Relaxed structures: amorphous Al65Sr35 oxynitride with 31% N

A learned potential made each cell by melting and quenching, and DFT then relaxed it at 0 K.

A cell of the glass, with its volume free (Al31N17O38Sr17), relaxed in r2SCAN+rVV10:
103
Lattice="11.3149 0 0 0 11.3149 0 0 0 11.3149" pbc="T T T"
Al 3.38 1.524 0.004
O 1.432 9.445 0.001
O 5.174 2.299 0.306
O 9.558 2.516 0.598
Al 6.032 3.951 0.586
Al 6.137 0.798 0.802
O 4.803 5.246 0.865
Sr 5.013 8.227 0.919
O 7.296 6.822 1.005
Al 1.155 7.988 1.038
Al 9.284 0.857 1.3
Al 3.1 5.456 1.311
O 9.788 5.302 1.366
O 0.596 3.333 1.5
O 7.619 1.252 1.741
N 2.816 1.223 1.76
Al 10.191 3.6 1.834
N 2.58 7.12 1.846
Sr 0.8 10.826 1.812
N 5.492 10.891 1.948
N 7.08 4.1 2.111
Al 8.066 5.639 2.088
O 11.138 8.473 2.117
Al 2.033 2.689 2.408
Al 3.809 11.176 2.588
O 2.927 4.265 2.669
O 10.078 0.356 2.804
N 2.672 9.769 2.874
Al 7.653 2.611 2.95
Sr 9.06 9.426 2.96
O 9.43 3.134 3.359
Al 3.11 8.012 3.373
Al 6.197 0.111 3.601
Sr 5.219 4.846 3.552
Sr 10.969 6.639 3.646
O 8.457 6.267 3.662
O 1.609 2.666 4.138
N 6.564 1.867 4.194
N 4.595 7.211 4.221
Al 2.4 4.234 4.421
N 4.292 11.182 4.577
N 7.077 10.17 4.673
Al 2.657 10.29 4.657
Sr 10.896 1.534 4.798
O 1.36 5.479 4.952
Sr 6.95 7.689 4.951
O 2.476 8.559 5.129
O 9.983 8.279 5.267
O 3.829 4.211 5.388
O 1.335 10.986 5.632
Sr 8.57 4.357 5.693
Al 5.546 10.41 5.741
Al 3.901 7.766 5.848
Al 6.975 1.684 5.949
Sr 3.976 1.947 6.027
O 8.7 1.429 6.25
Al 9.694 7.138 6.637
O 5.027 8.943 6.621
Sr 8.871 10.265 6.589
Al 1.615 5.62 6.715
O 6.674 3.229 6.756
Sr 0.806 8.628 6.794
O 5.975 0.455 6.887
N 7.982 6.426 6.9
O 3.028 6.758 7.041
N 11.198 6.231 7.177
O 10.136 3.493 7.344
Al 1.291 0.174 7.358
Sr 5.229 5.089 7.361
O 10.859 0.67 7.545
O 2.182 1.62 7.564
Al 9.607 1.892 7.67
O 9.527 8.302 7.984
N 1.65 4.468 8.139
Al 11.145 4.646 8.239
O 4.253 3.258 8.414
Al 8.151 7.254 8.529
N 1.45 10.174 8.639
Al 2.552 2.974 8.662
O 8.098 10.305 8.77
Sr 6.17 2.212 9.031
Sr 5.652 9.784 8.976
O 8.879 1.839 9.323
Sr 2.41 6.656 9.549
O 6.63 7.265 9.474
Sr 0.248 0.817 9.966
Al 8.37 0.081 10.053
N 10.678 4.276 10.12
O 9.014 6.657 10.101
O 3.821 8.586 10.118
Sr 10.463 8.981 10.083
Al 2.639 9.922 10.062
N 2.054 2.404 10.383
Al 8.984 3.365 10.413
O 3.685 0.009 10.45
N 7.318 4.271 10.511
O 6.72 0.331 10.554
Al 7.357 6.153 10.678
Al 1.048 3.762 11.009
Al 10.335 5.876 11.001
O 0.293 7.046 11.065
O 2.131 5.065 11.267
N 9.654 11.017 11.291

A cell of the glass, with its volume free (Al31N17O37Sr16), relaxed in r2SCAN+rVV10:
101
Lattice="11.1857 0 0 0 11.1857 0 0 0 11.1857" pbc="T T T"
N 9.768 1.374 0.115
Sr 2.36 7.147 0.075
O 0.044 6.759 0.362
Al 10.387 3.01 0.542
Al 2.957 10.357 0.48
N 2.707 3.46 0.583
N 7.363 10.621 0.781
Al 11.111 0.177 0.855
N 1.758 0.522 0.862
O 6.077 2.35 0.894
N 4.667 10.93 0.922
N 9.188 4.379 0.97
Al 6.426 7.012 1.054
O 8.137 7.08 1.308
Al 6.152 0.706 1.54
O 2.906 8.929 1.627
Al 1.983 2.199 1.715
Sr 4.602 4.194 1.811
Sr 10.144 8.353 1.779
O 0.21 2.708 2.023
Al 8.673 5.619 2.183
Sr 0.817 5.068 2.425
O 10.951 10.55 2.386
O 2.929 6.311 2.464
N 5.596 7.319 2.634
Al 3.814 7.861 2.757
O 10.049 6.246 3.064
Sr 7.128 9.39 3.155
O 6.651 0.751 3.322
Sr 8.653 2.348 3.281
O 7.396 5.107 3.285
Sr 2.801 10.857 3.344
N 2.819 2.241 3.382
Al 5.979 5.982 3.933
Al 10.574 10.404 4.034
O 9.421 9.058 4.248
Al 3.183 6.06 4.335
N 4.562 4.816 4.366
N 3.453 7.926 4.597
O 9.842 0.637 4.691
Al 3.746 3.077 4.713
O 1.549 5.435 4.722
O 4.821 10.457 4.715
Sr 0.541 2.236 4.798
Al 5.917 0.629 4.925
O 0.955 10.106 4.899
O 9.643 3.579 5.04
Sr 9.065 6.019 5.135
O 5.184 2.179 5.489
O 6.575 6.543 5.518
Al 4.297 9.109 5.784
Sr 1.132 7.709 5.885
N 2.843 3.256 6.327
Al 1.757 4.693 6.351
Sr 9.06 10.202 6.425
N 6.79 0.463 6.634
Al 1.321 10.479 6.594
Al 9.684 3.675 6.794
Sr 5.34 4.673 6.791
O 2.939 6.053 6.757
O 1.204 0.985 6.85
Al 6.739 7.576 6.905
N 5.73 8.999 6.991
O 2.888 9.588 6.983
N 0.07 4.623 7.115
Al 5.349 1.556 7.21
O 8.306 4.716 7.239
O 8.526 7.618 7.253
Al 2.529 1.936 7.534
O 0.013 9.749 7.472
O 9.333 2.183 7.672
N 3.916 0.819 7.948
Al 7.812 1.397 7.948
Al 6.522 10.323 8.038
Al 8.351 6.115 8.215
O 6.378 2.519 8.352
Al 2.681 6.417 8.407
O 6.569 6.446 8.425
O 1 6.973 8.581
Al 3.704 10.264 8.558
Al 0.368 5.204 8.799
N 8.127 10.992 8.934
Sr 11.028 1.008 8.975
O 1.934 2.254 9.165
O 2.227 4.935 9.197
O 3.95 7.059 9.342
Sr 10.435 8.44 9.28
O 5.364 10.275 9.377
O 9.472 6.096 9.507
Al 5.565 6.843 9.836
O 2.751 9.824 9.98
Al 1.782 3.607 10.266
N 11.172 4.079 10.316
Sr 4.112 1.663 10.444
Sr 7.385 3.545 10.564
Al 8.706 11.077 10.794
O 5.976 8.17 10.942
Al 10.156 5.477 11.021
O 10.29 10.077 10.969
O 5.931 5.646 11.129
Al 5.871 9.954 11.075

A cell of the glass, with its volume free (Al31N17O38Sr17), relaxed in r2SCAN+rVV10:
103
Lattice="11.2872 0 0 0 11.2872 0 0 0 11.2872" pbc="T T T"
Al 1.724 3.477 0.081
O 2.3 1.869 0.354
Sr 10.776 0.106 0.505
Al 8.087 9.991 0.532
Al 0.361 7.172 0.758
O 0.367 9.032 0.8
O 2.846 10.846 1.165
N 2.465 4.573 1.256
N 8.892 3.93 1.559
Al 7.874 5.532 1.609
Sr 4.729 3.289 1.705
Al 4.948 6.83 1.708
Al 2.261 1.062 2.023
O 6.914 1.785 2.027
O 5.315 8.604 2.109
O 6.22 5.628 2.156
O 8.903 6.869 2.181
N 8.558 10.114 2.232
O 0.541 1.023 2.475
N 0.626 6.577 2.495
Sr 2.307 8.789 2.528
Sr 11.229 3.501 2.63
Al 2.19 5.573 2.726
Al 7.564 0.303 2.851
Al 8.084 2.858 2.861
N 3.625 6.634 2.956
Al 8.632 8.454 2.96
N 3.37 1.883 3.143
Al 10.31 6.548 3.341
O 8.777 1.372 3.719
Al 5.922 9.159 3.736
O 6.195 10.924 3.711
O 7.278 8.112 3.985
O 10.089 8.287 3.986
O 1.716 4.417 4.056
O 7.418 3.765 4.193
Sr 10.782 10.873 4.178
Al 2.845 3.07 4.388
Sr 5.53 5.864 4.465
N 10.109 5.219 4.575
Sr 3.902 0.042 4.7
O 1.784 9.982 4.655
O 4.217 3.904 5.139
Al 8.535 4.638 5.278
O 5.097 9.006 5.322
Sr 1.153 6.723 5.476
O 1.977 2.154 5.638
Sr 7.135 1.664 5.865
O 7.492 5.834 6.008
Sr 8.668 8.045 5.967
Sr 0.077 3.586 6.15
Al 1.712 10.121 6.415
O 8.762 3.479 6.637
O 7.335 10.421 6.561
Al 3.759 4.489 6.73
Al 6.036 9.267 6.832
O 4.798 5.907 6.989
N 0.012 10.598 7.118
N 2.965 11.24 7.14
Al 2.566 1.7 7.225
N 2.005 5.083 7.23
O 1.691 8.467 7.154
O 10.443 7.401 7.321
Al 6.472 6.163 7.358
O 6.871 7.835 7.613
Al 0.016 8.86 7.774
N 3.804 2.98 7.896
O 5.056 9.514 8.248
Al 8 3.635 8.269
N 1.016 2.302 8.387
N 6.887 2.156 8.452
Al 2.234 3.763 8.495
Sr 3.532 7.483 8.467
Al 0.37 0.425 8.576
Al 3.848 10.694 8.623
O 6.897 5.17 8.729
Sr 8.066 11.147 8.735
Sr 0.378 6.132 9.04
Al 5.109 2.304 9.116
O 10.172 1.033 9.357
N 9.429 3.939 9.436
Al 10.757 2.681 9.479
O 11.159 8.73 9.489
Sr 8.615 7.209 9.617
N 4.334 0.708 9.831
O 2.988 9.558 9.819
O 2.224 4.53 10.028
O 1.183 11.121 10.09
Al 6.026 5.215 10.411
O 5.426 3.532 10.524
Al 1.332 9.075 10.49
O 7.445 8.921 10.689
Al 2.803 0.347 10.812
N 1.825 7.237 10.843
Sr 7.56 2.359 11.034
O 8.366 0.209 11.127
O 7.646 5.536 11.14
N 4.735 6.413 11.079
Sr 5.058 9.32 11.067
O 11.235 3.267 11.191
Al 9.7 4.524 11.194
Al 2.936 5.843 11.233
O 10.427 6.143 11.176

A cell of the glass, with its volume free (Al30N16O37Sr16), relaxed in r2SCAN+rVV10:
99
Lattice="11.0874 0 0 0 11.0874 0 0 0 11.0874" pbc="T T T"
N 0.032 4.17 0.072
Al 0.886 5.747 0.053
O 4.702 7.142 0.201
Sr 2.302 8.463 0.165
Al 8.443 1.597 0.262
N 7.287 6.344 0.381
N 6.684 0.982 0.47
Al 6.432 7.926 0.548
Al 7.208 4.538 0.576
O 0.168 7.258 0.68
O 2.386 5.534 0.935
Al 2.917 0.21 0.965
O 9.985 1.68 1.254
Al 9.909 3.468 1.256
O 2.558 1.943 1.459
Al 3.802 6.303 1.581
Sr 5.032 2.609 1.694
O 1.622 10.319 1.801
Al 6.242 10.9 1.811
O 4.444 0.041 1.912
N 6.608 9.052 1.932
Sr 9.206 6.675 1.998
O 7.01 3.881 2.216
O 3.196 7.699 2.412
O 9.529 9.199 2.412
O 4.46 5.031 2.575
Sr 1.776 4.062 2.706
N 9.853 4.233 2.912
Sr 10.116 0.351 3.132
N 7.491 0.257 3.204
Sr 0.906 8.169 3.175
Al 7.917 9.498 3.165
Al 8.073 4.197 3.529
Sr 2.296 0.623 3.706
Sr 4.947 8.574 3.709
Al 5.545 4.798 3.938
O 5.761 2.866 4.276
N 7.18 5.617 4.337
Al 6.987 1.467 4.446
O 0.421 2.083 4.356
Al 10.228 3.253 4.42
O 9.889 6.842 4.431
O 8.44 2.722 4.646
O 1.468 5.874 4.569
O 3.802 10.301 4.755
N 7.765 8.798 4.883
Al 8.223 7.002 5.07
O 1.13 9.671 5.076
N 4.351 4.863 5.404
Al 11.017 5.985 5.496
Al 2.922 6.015 5.567
O 3.44 7.737 5.701
N 6.104 0.429 5.811
Al 4.85 3.147 5.835
O 10.552 4.274 5.813
Al 2.705 9.375 5.83
O 3.564 1.941 5.879
Al 4.266 0.303 6.073
Al 7.291 10.063 6.137
Sr 10.405 9.465 6.633
Sr 5.616 6.539 6.845
O 8.151 6.506 6.79
Sr 1.156 2.441 6.884
N 8.528 0.349 7.048
Sr 8.396 3.979 6.984
N 10.975 7.04 7.003
O 6.113 2.85 7.169
O 2.354 5.843 7.24
Al 6.826 1.146 7.332
N 3.135 10.503 7.255
O 6.562 9.079 7.428
Al 9.474 6.727 7.955
Al 1.305 7.083 8.08
O 0.325 0.223 8.265
Al 9.664 0.85 8.474
O 10.108 2.609 8.608
Al 1.906 10.488 8.644
Al 2.736 4.961 8.737
O 1.611 8.699 8.72
O 6.049 0.536 8.792
O 2.381 3.262 8.814
O 9.393 5.255 8.817
O 9.086 8.228 8.816
Al 7.348 8.309 8.792
O 4.419 5.236 8.928
Sr 4.633 9.541 8.944
O 6.226 7.021 9.018
Sr 4.737 2.599 9.332
O 1.588 6.104 9.551
Al 9.81 3.943 9.821
N 8.903 0.333 10.042
Al 7.102 11.053 10.106
Al 5.548 5.876 10.183
O 6.831 9.244 10.256
N 2.734 10.923 10.256
Sr 1.041 1.94 10.503
O 5.634 4.206 10.916
N 8.516 3.433 11.035
Sr 9.843 9.267 10.97

A cell of the glass, with its volume free (Al31N17O38Sr17), relaxed in r2SCAN+rVV10:
103
Lattice="11.2906 0 0 0 11.2906 0 0 0 11.2906" pbc="T T T"
Al 8.962 4.464 0.052
Al 0.966 10.925 0.19
N 10.421 0.03 0.334
Al 5.091 7.318 0.595
O 9.682 2.933 0.667
O 4.045 4.229 0.795
Sr 10.397 8.418 0.808
Al 5.877 4.447 1.059
O 7.51 1.187 1.223
Al 9.317 1.245 1.29
Sr 2.145 5.761 1.305
O 7.966 8.35 1.311
O 9.048 5.605 1.397
Al 2.285 8.913 1.444
Sr 0.745 2.315 1.497
N 6.076 6.162 1.742
N 3.915 8.205 1.675
O 1.952 10.758 1.86
O 4.831 0.19 2.131
O 2.939 2.1 2.112
Al 7.806 6.708 2.068
O 1.173 7.744 2.171
Al 6.196 1.391 2.442
Al 4.008 3.421 2.403
N 5.823 3.157 2.454
Al 3.178 0.512 2.767
O 10.119 1.5 2.838
O 0.76 4.28 2.758
Sr 6.104 9.482 2.861
O 10.514 8.889 3.089
Sr 9.746 3.945 3.167
O 3.388 4.526 3.621
N 8.149 6.942 3.867
Sr 3.995 6.973 3.915
Al 0.595 7.816 3.893
Sr 11.228 10.98 3.918
O 6.66 0.678 3.961
Al 9.203 8.428 4.113
Al 1.698 4.606 4.224
Sr 6.566 4.643 4.304
N 2.7 0.533 4.529
O 1.574 6.357 4.473
O 8.537 9.896 4.732
O 1.606 9.033 4.761
O 4.574 9.187 4.802
Al 7.608 0.001 5.202
O 10.478 7.514 5.165
Al 2.95 10.072 5.254
Al 9.088 6.355 5.387
N 9.266 4.579 5.568
Al 1.734 1.673 5.705
N 1.212 3.562 5.708
O 5.426 6.155 5.843
O 0.331 0.685 6.075
Sr 4.756 1.191 6.095
O 8.632 0.957 6.208
O 5.692 3.346 6.204
O 6.432 10.628 6.397
Al 10.795 4.11 6.472
Al 5.07 9.483 6.549
O 8.264 7.293 6.721
Sr 1.626 7.266 6.762
Al 10.185 1.041 7.027
Al 6.615 6.772 7.037
N 3.475 10.182 7.004
Al 5.097 4.766 7.051
O 2.715 1.944 7.194
Sr 7.854 3.157 7.428
Al 2.177 3.63 7.411
O 10.279 2.749 7.487
Sr 8.422 9.729 7.491
O 0.077 5.415 7.608
O 5.799 8.247 7.699
N 3.444 4.878 7.842
N 6.588 5.269 8.063
Sr 1.427 10.751 8.269
O 0.426 8.3 8.546
N 10.259 11.255 8.465
Sr 9.663 6.917 8.683
O 3.237 7.816 8.908
O 1.348 3.493 9.024
Al 0.507 5.004 9.306
Al 3.328 5.975 9.324
Al 4.995 7.961 9.31
Sr 10.776 2.182 9.767
Al 1.617 7.957 9.779
Al 6.589 5.499 9.851
O 8.322 1.232 9.972
O 8.714 9.373 10.02
Al 9.383 11.039 10.039
O 10.18 4.811 10.053
Sr 3.482 2.751 10.156
N 1.649 6.121 10.17
N 4.906 6.271 10.242
O 7.8 6.779 10.227
O 5.429 1.492 10.443
O 1.774 0.952 10.64
N 5.738 8.816 10.74
Al 7.029 2.006 10.876
N 7.127 3.98 10.94
Al 7.492 8.418 10.87
N 1.558 9.259 11.038
Sr 4.312 10.777 11.087

A cell of the glass, with its volume free (Al31N17O37Sr16), relaxed in r2SCAN+rVV10:
101
Lattice="11.1344 0 0 0 11.1344 0 0 0 11.1344" pbc="T T T"
N 4.772 8.025 0.074
Al 8.946 5.892 0.258
N 10.457 2.403 0.468
Sr 1.465 3.712 0.559
N 7.979 7.535 0.609
Sr 4.975 1.143 0.755
N 5.627 3.805 0.901
Al 6.281 8.438 1.033
Al 3.272 9.458 0.99
Al 8.802 2.135 1.076
N 2.102 8.064 1.112
Sr 11.053 11.131 1.514
O 8.56 0.436 1.591
O 10.562 8.08 1.961
O 9.034 5.491 2.052
O 1.189 5.543 2.195
Al 8.887 7.335 2.294
O 3.318 3.686 2.424
Al 1.026 7.322 2.401
O 3.258 10.542 2.379
O 7.99 2.93 2.466
Al 5.022 4.507 2.48
O 6.499 5.892 2.742
N 5.677 8.8 2.72
O 0.644 1.82 2.989
Al 7.646 4.611 3.165
O 4.047 5.969 3.203
N 5.508 0.728 3.302
Al 2.509 5.04 3.272
Sr 10.646 3.927 3.378
Al 4.685 10.204 3.415
Al 5.445 7.133 3.45
Sr 7.719 10.287 3.509
Al 6.635 2.091 3.601
Sr 2.982 1.639 3.657
O 5.933 3.702 3.817
N 8.71 8.041 3.915
Al 10.422 8.689 3.852
N 10.474 10.491 4.138
N 0.776 7.629 4.26
Al 0.095 0.989 4.449
O 8.508 4.407 4.744
N 1.781 4.707 4.899
O 7.554 1.571 5.026
O 4.228 9.869 5.124
O 5.591 7.195 5.181
O 1.564 0.894 5.415
O 10.191 2.177 5.403
Al 0.852 6.201 5.384
Al 8.556 2.875 5.722
Sr 7.948 6.935 5.908
Sr 1.578 9.657 5.889
Sr 4.235 5.262 5.987
Al 4.977 8.568 6.115
O 6.777 9.377 6.237
Sr 9.102 10.899 6.281
Sr 5.356 0.606 6.387
O 3.424 7.668 6.702
Sr 1.204 2.817 6.774
O 11.046 5.98 6.833
O 5.115 2.844 7.12
O 6.488 5.517 7.325
N 8.03 3.01 7.525
O 10.61 9.82 7.625
Al 6.419 3.836 7.706
O 3.012 4.176 7.831
Al 6.827 9.51 7.999
O 3.184 1.204 8.054
O 7.283 0.103 8.154
Al 3.292 8.49 8.25
O 2.184 9.805 8.218
N 5.073 9.061 8.312
Al 3.836 2.774 8.44
Sr 9.533 4.897 8.448
O 9.778 1.225 8.709
Al 8.046 1.612 8.723
Sr 1.493 5.581 8.703
O 7.816 8.23 8.754
Al 10.487 10.751 9.045
O 0.345 3.465 9.068
Al 2.521 0.06 9.231
O 5.661 3.936 9.408
Sr 6.096 6.547 9.442
O 2.595 7.486 9.499
O 0.814 0.511 9.782
Al 10.884 2.06 9.883
Al 5.017 9.55 10.125
O 3.489 2.666 10.266
O 7.963 4.863 10.395
O 10.392 6.163 10.432
Al 8.234 8.786 10.384
Sr 0.327 8.269 10.457
N 9.52 10.09 10.468
N 7.607 1.841 10.593
N 3.568 10.567 10.644
Al 6.871 3.551 10.751
Al 4.38 4.062 10.772
O 3.254 5.362 10.905
N 6.698 9.913 10.946
Al 8.05 0.015 11.084
Al 3.214 7.095 11.127
